Relaxed surfaces of TaOF2 (Cmmm)

Miller indices refer to the conventional cell with roughly a = 11.5 Å, b = 5.7 Å, c = 3.8 Å. A slab's termination, or an adsorbate's site, needn't be the most stable one. Unless it was free, the lattice is the bulk crystal's, which may come from another functional.

A (110) slab (24 F, 12 O and 12 Ta atoms), relaxed in r2SCAN+rVV10:
48
Lattice="6.1775 0 0 0 7.6067 0 0 0 30.9606" pbc="T T F"
F 1.487 0 7.267
F 5.331 0 8.509
F 5.216 3.803 8.842
Ta 1.185 0 9.122
O 1.182 1.98 9.187
O 1.182 5.627 9.187
Ta 0.917 3.803 9.657
F 3.099 0 9.815
F 2.867 3.803 10.355
Ta 5.081 0 10.55
O 4.835 1.894 10.814
O 4.835 5.713 10.814
Ta 4.804 3.803 10.936
F 0.823 0 11.276
F 0.631 3.803 11.659
F 4.751 0 12.667
F 4.439 3.803 12.899
F 2.389 0 13.948
F 2.179 3.803 14.227
Ta 4.374 0 14.646
O 4.372 1.918 14.735
O 4.372 5.689 14.735
Ta 4.104 3.803 14.971
F 0.131 0 15.279
F 6.059 3.803 15.681
Ta 2.086 0 15.99
O 1.818 1.885 16.225
O 1.818 5.721 16.225
Ta 1.816 3.803 16.315
F 4.011 0 16.734
F 3.802 3.803 17.013
F 1.751 0 18.062
F 1.439 3.803 18.294
F 5.559 0 19.302
F 5.367 3.803 19.685
Ta 1.386 0 20.025
O 1.355 1.909 20.146
O 1.355 5.697 20.146
Ta 1.109 3.803 20.411
F 3.323 0 20.606
F 3.091 3.803 21.146
Ta 5.273 0 21.303
O 5.008 1.824 21.774
Ta 5.005 3.803 21.839
O 5.008 5.783 21.774
F 0.974 0 22.119
F 0.859 3.803 22.452
F 4.703 3.803 23.693

A (110) slab (32 F, 16 O and 16 Ta atoms), relaxed in r2SCAN+rVV10 with the first 26 atoms held:
64
Lattice="6.1775 0 0 0 7.6067 0 0 0 36.3141" pbc="T T F"
O 4.388 1.902 14.733
O 4.388 5.705 14.733
Ta 4.242 0 14.817
Ta 4.242 3.803 14.817
F 0.006 0 15.48
F 0.006 3.803 15.48
Ta 1.948 0 16.144
Ta 1.948 3.803 16.144
O 1.802 1.902 16.228
O 1.802 5.705 16.228
F 3.897 0 16.868
F 3.897 3.803 16.868
F 1.554 0 18.157
F 1.554 3.803 18.157
F 5.388 0 19.446
F 5.388 3.803 19.446
O 1.305 1.902 20.086
O 1.305 5.705 20.086
Ta 1.16 0 20.171
Ta 1.16 3.803 20.171
F 3.101 0 20.834
F 3.101 3.803 20.834
Ta 5.043 0 21.497
Ta 5.043 3.803 21.497
O 4.898 1.902 21.581
O 4.898 5.705 21.581
F 1.417 0 7.331
F 5.286 0 8.606
F 5.249 3.803 8.766
Ta 1.14 0 9.193
O 1.189 1.969 9.182
O 1.189 5.637 9.182
Ta 0.96 3.803 9.585
F 3.052 0 9.912
F 2.91 3.803 10.254
Ta 5.04 0 10.659
O 4.809 1.899 10.834
Ta 4.846 3.803 10.838
O 4.809 5.707 10.834
F 0.793 0 11.358
F 0.67 3.803 11.579
F 4.676 0 12.775
F 4.536 3.803 12.809
F 2.291 0 14.086
F 2.282 3.803 14.09
F 0.826 0 22.224
F 0.817 3.803 22.228
F 4.749 0 23.505
F 4.609 3.803 23.54
F 2.437 0 24.735
F 2.315 3.803 24.956
Ta 4.439 0 25.476
O 4.476 1.904 25.48
O 4.476 5.702 25.48
Ta 4.245 3.803 25.655
F 0.198 0 26.06
F 0.056 3.803 26.402
Ta 2.147 0 26.729
O 1.919 1.834 27.132
Ta 1.968 3.803 27.121
O 1.919 5.773 27.132
F 4.037 0 27.548
F 4 3.803 27.708
F 1.691 3.803 28.983
